Relaxed surfaces of LaNa (P-3m1)

Miller indices refer to the conventional cell with roughly a = 3.8 Å, c = 18.9 Å. A slab's termination, or an adsorbate's site, needn't be the most stable one. Unless it was free, the lattice is the bulk crystal's, which may come from another functional.

A (01-12) slab (15 La and 15 Na atoms), relaxed in r2SCAN:
30
Lattice="3.6986 0 0 0 19.9481 0 0 0 27.8674" pbc="T T F"
Na 0 8.855 7.799
Na 1.849 5.485 7.878
Na 1.849 12.225 7.87
La 0 1.954 8.003
La 1.849 18.779 7.974
La 0 15.753 8.094
Na 0 6.636 10.835
Na 1.849 9.96 10.832
La 1.849 3.112 10.861
Na 0 13.264 10.914
La 0 19.884 10.893
La 1.849 16.742 10.968
La 1.849 1.029 13.934
La 0 4.215 13.91
Na 1.849 7.712 13.853
Na 0 11.003 13.934
Na 1.849 14.294 14.015
La 0 17.79 13.958
La 1.849 5.263 16.899
La 0 2.121 16.974
Na 0 8.742 16.953
Na 1.849 12.045 17.036
Na 0 15.37 17.032
La 1.849 18.894 17.006
La 0 6.253 19.773
La 0 0.103 19.864
La 1.849 3.226 19.893
Na 1.849 9.781 19.997
Na 1.849 16.52 19.99
Na 0 13.151 20.068

A (10-12) slab (15 La and 15 Na atoms), relaxed in r2SCAN:
30
Lattice="3.6986 0 0 0 19.9481 0 0 0 31.7246" pbc="T T F"
La 0 14.427 8.141
Na 0 10.675 8.722
Na 0 6.949 9.671
La 1.849 16.907 9.835
Na 0 3.144 10.622
La 1.849 13.363 10.928
Na 1.849 9.511 11.768
La 0 19.336 11.919
Na 1.849 5.785 12.695
La 0 15.869 12.771
Na 1.849 2.231 13.819
La 0 12.277 13.956
Na 0 8.45 14.814
La 1.849 18.357 14.818
Na 0 4.831 15.862
La 1.849 14.805 15.862
Na 0 1.212 16.911
La 1.849 11.252 16.907
La 0 17.332 17.769
Na 1.849 7.43 17.906
Na 1.849 3.877 19.03
La 0 13.74 18.953
La 0 10.274 19.806
Na 1.849 0.151 19.957
La 1.849 16.247 20.797
Na 0 6.518 21.103
La 1.849 12.702 21.89
Na 0 2.713 22.054
Na 0 18.935 23.003
La 0 15.182 23.584

A (01-13) slab (15 La and 15 Na atoms), relaxed in r2SCAN with the first 12 atoms held:
30
Lattice="3.6986 0 0 -1.8493 21.1949 0 0 0 29.4423" pbc="T T F"
La 0 0 12.102
La 0 18.034 12.512
Na 1.849 14.608 13.057
Na 0 11.324 13.53
Na 1.849 8.04 14.003
La 0 4.613 14.548
La 1.849 1.452 14.957
La 1.849 19.487 15.367
Na 0 16.06 15.912
Na 1.849 12.776 16.385
Na 0 9.492 16.857
La 1.849 6.065 17.403
Na 0.003 8.436 7.921
Na 1.854 5.11 8.369
La 0.009 1.611 8.961
La -0.001 19.708 9.347
La 1.852 16.673 9.827
Na 0.001 13.132 10.147
Na 1.851 9.886 10.727
Na 0.004 6.602 11.157
La 1.856 3.133 11.648
La -0.001 2.931 17.826
La -0.007 20.967 18.278
Na 1.846 17.505 18.668
Na -0.001 14.293 19.326
Na 1.85 10.937 19.695
La 0.003 7.42 20.068
La 1.849 4.402 20.584
La -0.007 1.292 20.983
Na -0.004 19.001 21.449

A (10-10) slab (15 La and 15 Na atoms), relaxed in r2SCAN:
30
Lattice="3.6986 0 0 0 18.8914 0 0 0 32.7232" pbc="T T F"
Na 1.849 12.557 7.928
La 0 15.828 9.139
Na 1.849 9.358 9.888
La 1.849 18.719 10.01
La 0 2.804 11.047
Na 0 12.535 11.04
Na 1.849 6.22 11.964
La 1.849 15.841 12.203
Na 0 9.389 13.104
La 0 18.851 13.127
La 1.849 2.984 14.128
Na 1.849 12.533 14.293
Na 0 6.303 15.214
La 0 15.866 15.347
La 1.849 0 16.362
Na 1.849 9.446 16.362
La 0 3.025 17.376
Na 0 12.589 17.509
Na 1.849 6.358 18.43
La 1.849 15.908 18.595
La 0 0.04 19.596
Na 0 9.503 19.619
La 1.849 3.051 20.52
Na 1.849 12.672 20.759
Na 0 6.356 21.684
La 0 16.087 21.676
La 1.849 0.172 22.713
Na 1.849 9.533 22.835
La 0 3.063 23.584
Na 1.849 6.334 24.795

A (02-23) slab (21 La and 21 Na atoms), relaxed in r2SCAN with the first 16 atoms held:
42
Lattice="3.6986 0 0 -1.8493 38.9857 0 0 0 26.2445" pbc="T T F"
Na 0 13.251 11.185
La 1.849 16.714 11.406
La 0 19.888 11.7
La 1.849 23.061 11.995
Na 0 26.524 12.216
Na 1.849 29.831 12.476
Na 0 33.139 12.737
La 1.849 36.602 12.958
La 1.849 0.79 13.252
La 0 3.963 13.547
Na 1.849 7.426 13.768
Na 0 10.733 14.029
Na 1.849 14.041 14.289
La 0 17.504 14.51
La 1.849 20.677 14.805
La 0 23.85 15.099
Na 0 9.088 7.916
Na 1.851 12.438 8.091
La 0.003 15.958 8.48
La 1.85 19.03 8.672
La 0.001 22.128 9.016
Na 1.85 25.662 9.195
Na 0.001 29.026 9.385
Na 1.85 32.38 9.645
La 0.002 35.887 9.98
La 1.847 38.945 10.204
La 1.849 3.073 10.573
Na -0.001 6.609 10.648
Na 1.849 9.928 10.937
Na 1.849 27.313 15.348
Na 0.001 30.639 15.657
Na 1.85 33.957 15.811
La -0.001 37.48 15.94
La 0.001 1.597 16.296
La 1.846 4.668 16.495
Na -0.001 8.183 16.842
Na 1.849 11.547 17.114
Na 0 14.905 17.319
La 1.849 18.427 17.5
La -0.001 21.52 17.841
La 1.846 24.603 18.033
Na -0.002 28.069 18.411
